Relaxed structures: Sc2S2Se

In Sc2S2Se, every Sc atom was replaced by Y, La or Bi. Each began in the structure of Sc2S2Se, and the atoms and the lattice relaxed within its symmetry.

Sc2S2Se (Immm), relaxed in LDA (GPAW):
{"group": "Immm", "cell": {"a": 3.676, "b": 5.017, "c": 11.507}, "sites": [["S", "4j", 0, 0.5, 0.1852], ["Sc", "4i", 0, 0, 0.1648], ["Se", "2b", 0, 0.5, 0.5]]}

Sc2S2Se (Immm), relaxed in WC (SIESTA):
{"group": "Immm", "cell": {"a": 3.719, "b": 5.081, "c": 11.68}, "sites": [["S", "4j", 0, 0.5, 0.1861], ["Sc", "4i", 0, 0, 0.1649], ["Se", "2b", 0, 0.5, 0.5]]}

Y2S2Se (Immm), relaxed in LDA (GPAW):
{"group": "Immm", "cell": {"a": 3.946, "b": 5.284, "c": 12.41}, "sites": [["S", "4j", 0, 0.5, 0.1932], ["Se", "2b", 0, 0.5, 0.5], ["Y", "4i", 0, 0, 0.1612]]}

Y2S2Se (Immm), relaxed in WC (SIESTA):
{"group": "Immm", "cell": {"a": 3.982, "b": 5.341, "c": 12.586}, "sites": [["S", "4j", 0, 0.5, 0.1938], ["Se", "2b", 0, 0.5, 0.5], ["Y", "4i", 0, 0, 0.1613]]}

La2S2Se (Immm), relaxed in WC (SIESTA):
{"group": "Immm", "cell": {"a": 4.3, "b": 5.529, "c": 13.748}, "sites": [["La", "4i", 0, 0, 0.1562], ["S", "4j", 0, 0.5, 0.2079], ["Se", "2b", 0, 0.5, 0.5]]}

Bi2S2Se (Immm), relaxed in LDA (GPAW):
{"group": "Immm", "cell": {"a": 4.036, "b": 5.492, "c": 12.883}, "sites": [["Bi", "4i", 0, 0, 0.1601], ["S", "4j", 0, 0.5, 0.1927], ["Se", "2b", 0, 0.5, 0.5]]}

Bi2S2Se (Immm), relaxed in WC (SIESTA):
{"group": "Immm", "cell": {"a": 4.102, "b": 5.583, "c": 13.326}, "sites": [["Bi", "4i", 0, 0, 0.1581], ["S", "4j", 0, 0.5, 0.198], ["Se", "2b", 0, 0.5, 0.5]]}

Y2S2Se (Immm), held on the lattice of Sc2S2Se, relaxed in LDA (GPAW):
{"group": "Immm", "cell": {"a": 3.676, "b": 5.017, "c": 11.508}, "sites": [["S", "4j", 0, 0.5, 0.1702], ["Se", "2b", 0, 0.5, 0.5], ["Y", "4i", 0, 0, 0.1672]]}

Y2S2Se (Immm), held on the lattice of Sc2S2Se, relaxed in WC (SIESTA):
{"group": "Immm", "cell": {"a": 3.719, "b": 5.081, "c": 11.679}, "sites": [["S", "4j", 0, 0.5, 0.1716], ["Se", "2b", 0, 0.5, 0.5], ["Y", "4i", 0, 0, 0.1671]]}
